Relaxed structures: Sb2Te2Se on CdI2

In the stack, the two sheets are strained by up to about 3% to share a cell.

The stack (Cd7I14Sb14Se7Te14), relaxed in r2SCAN+rVV10:
56
Lattice="11.1639 0 0 -5.5819 9.6682 0 0 0 28.287" pbc="T T F"
I 4.786 0.92 6.989
I 0.796 2.304 6.987
I 7.974 3.684 6.989
I 3.986 5.063 6.988
I 0.001 6.445 6.986
I -3.986 7.827 6.987
I 3.189 9.206 6.988
Cd 0 0.001 8.721
Cd 7.175 1.381 8.728
Cd 3.191 2.765 8.726
Cd -0.796 4.146 8.726
Cd 6.38 5.522 8.726
Cd 2.389 6.904 8.725
Cd -1.592 8.285 8.725
I 2.388 0.471 10.452
I 9.559 1.836 10.464
I 5.584 3.223 10.479
I 1.591 4.603 10.477
I -2.385 5.991 10.469
I 4.792 7.357 10.451
I 0.798 8.746 10.476
Te 6.692 1.092 14.237
Te -0.478 2.478 14.247
Te 3.499 3.852 14.238
Te 7.479 5.232 14.243
Te 0.309 6.613 14.235
Te 4.29 8.005 14.257
Te -2.876 9.367 14.257
Sb 0.309 0.17 15.975
Sb 4.299 1.553 15.97
Sb 8.281 2.933 15.969
Sb 1.107 4.313 15.965
Sb 5.096 5.692 15.97
Sb -2.081 7.077 15.969
Sb 1.905 8.458 15.968
Se 9.082 0.63 17.759
Se 1.907 2.011 17.761
Se 5.893 3.393 17.755
Se -1.284 4.772 17.763
Se 2.702 6.158 17.765
Se 6.689 7.536 17.761
Se -0.49 8.916 17.76
Sb 6.689 1.09 19.555
Sb -0.487 2.473 19.553
Sb 3.498 3.854 19.554
Sb 7.488 5.235 19.554
Sb 0.31 6.615 19.552
Sb 4.297 7.996 19.552
Sb -2.88 9.378 19.553
Te 0.31 0.17 21.276
Te 4.298 1.552 21.275
Te 8.284 2.932 21.274
Te 1.108 4.313 21.274
Te 5.095 5.694 21.275
Te -2.083 7.075 21.275
Te 1.904 8.458 21.275
